Relaxed crystal structures

CaNi2B2 (I4/mmm), relaxed in r2SCAN:
{"group": "I4/mmm", "cell": {"a": 3.497, "c": 10.078}, "sites": [["Ca", "2a", 0, 0, 0], ["Ni", "4d", 0, 0.5, 0.25], ["B", "4e", 0, 0, 0.3463]]}

YRh2B2 (I4/mmm), relaxed in PBE:
{"group": "I4/mmm", "cell": {"a": 3.823, "c": 9.437}, "sites": [["Y", "2a", 0, 0, 0], ["Rh", "4d", 0, 0.5, 0.25], ["B", "4e", 0, 0, 0.3568]]}

YRh2B2 (I4/mmm), relaxed in r2SCAN:
{"group": "I4/mmm", "cell": {"a": 3.811, "c": 9.449}, "sites": [["Y", "2a", 0, 0, 0], ["Rh", "4d", 0, 0.5, 0.25], ["B", "4e", 0, 0, 0.3545]]}

BaIr2B2 (I4/mmm), relaxed in PBE:
{"group": "I4/mmm", "cell": {"a": 3.952, "c": 11.483}, "sites": [["Ba", "2a", 0, 0, 0], ["Ir", "4d", 0, 0.5, 0.25], ["B", "4e", 0, 0, 0.3181]]}

ZrCo2B2 (I4/mmm), relaxed in PBE:
{"group": "I4/mmm", "cell": {"a": 3.474, "c": 8.571}, "sites": [["Zr", "2a", 0, 0, 0], ["Co", "4d", 0, 0.5, 0.25], ["B", "4e", 0, 0, 0.383]]}
